Relaxed structures: Fm-3m Pd(100) on I41/amd TiO2(112)

4 cells of Pd(100) on 1 of TiO2(112), with [01-1] along [1-10]; the film is strained by −0.9% and −2.9% in the plane and +2.9% along its normal. The learned potential PET-MAD placed the film on the substrate, for up to three pairs of terminations. DFT then relaxed up to 6 Å on each side of the interface, with the rest of the substrate held and the rest of the film rigid, and the same atoms of each slab alone.

The interface (O32Pd24Ti16), relaxed in r2SCAN+rVV10:
72
Lattice="5.3533 0 0 0 5.4594 0 0 0 43.2" pbc="T T F"
O 5.276 2.22 6.671
O 4.09 4.95 6.673
Ti 4.228 1.005 7.658
Ti 5.136 3.733 7.658
O 0.067 0.151 8.652
O 3.947 2.88 8.653
O 2.679 0.786 8.913
O 1.334 3.515 8.915
Ti 2.595 2.453 9.941
Ti 1.419 5.182 9.937
O 1.326 1.464 10.906
O 2.688 4.193 10.908
O 3.99 2.121 11.291
O 0.023 4.851 11.29
Ti 0 1.102 12.252
Ti 4.015 3.832 12.252
O 4.015 0.102 13.225
O 0 2.831 13.225
O 1.338 0.79 13.612
O 2.677 3.52 13.612
Ti 1.338 2.519 14.585
Ti 2.677 5.249 14.585
O 2.677 1.519 15.558
O 1.338 4.249 15.558
O 0 2.208 15.945
O 4.015 4.937 15.945
Ti 4.015 1.207 16.918
Ti 0 3.937 16.918
O 0 0.207 17.891
O 4.015 2.937 17.891
O 2.677 0.895 18.278
O 1.338 3.625 18.278
Ti 2.677 2.625 19.251
Ti 1.338 5.354 19.251
O 1.319 1.621 20.211
O 2.696 4.351 20.21
O 4.001 2.284 20.615
O 0.014 5.014 20.615
Ti 5.321 1.302 21.578
Ti 4.048 4.031 21.577
O 4.082 0.245 22.616
O 5.287 2.975 22.616
O 1.348 1.005 22.876
O 2.668 3.735 22.875
Ti 2.581 0.076 23.859
Ti 1.435 2.806 23.858
O 2.828 1.747 24.668
O 1.188 4.476 24.667
Pd 0.706 2.282 26.513
Pd 3.419 2.305 26.537
Pd 0.605 5.036 26.537
Pd 3.318 5.011 26.511
Pd 4.709 0.864 28.548
Pd 4.668 3.594 28.548
Pd 2.025 0.902 28.565
Pd 1.999 3.632 28.565
Pd 0.676 2.242 30.557
Pd 3.357 2.241 30.564
Pd 0.667 4.971 30.564
Pd 3.348 4.971 30.557
Pd 2.012 0.876 32.558
Pd 4.688 0.876 32.558
Pd 2.012 3.605 32.558
Pd 4.688 3.605 32.558
Pd 0.669 2.235 34.55
Pd 3.345 2.235 34.55
Pd 0.669 4.964 34.55
Pd 3.345 4.964 34.55
Pd 2.007 0.871 36.533
Pd 4.684 0.871 36.533
Pd 2.007 3.6 36.533
Pd 4.684 3.6 36.533

The strained slab of Fm-3m Pd(100) alone (Pd24), relaxed in r2SCAN+rVV10:
24
Lattice="5.3533 0 0 0 5.4594 0 0 0 23.04" pbc="T T F"
Pd 0.682 2.236 6.553
Pd 3.358 2.242 6.555
Pd 0.679 4.963 6.554
Pd 3.356 4.973 6.554
Pd 2.012 0.874 8.533
Pd 4.69 0.87 8.532
Pd 2.017 3.604 8.534
Pd 4.694 3.601 8.534
Pd 0.676 2.233 10.526
Pd 3.353 2.237 10.525
Pd 0.676 4.965 10.525
Pd 3.352 4.968 10.527
Pd 2.014 0.87 12.512
Pd 4.69 0.87 12.512
Pd 2.014 3.6 12.512
Pd 4.69 3.6 12.512
Pd 0.671 2.229 14.505
Pd 3.347 2.229 14.505
Pd 0.671 4.959 14.505
Pd 3.347 4.959 14.505
Pd 2.009 0.865 16.487
Pd 4.686 0.865 16.487
Pd 2.009 3.595 16.487
Pd 4.686 3.595 16.487
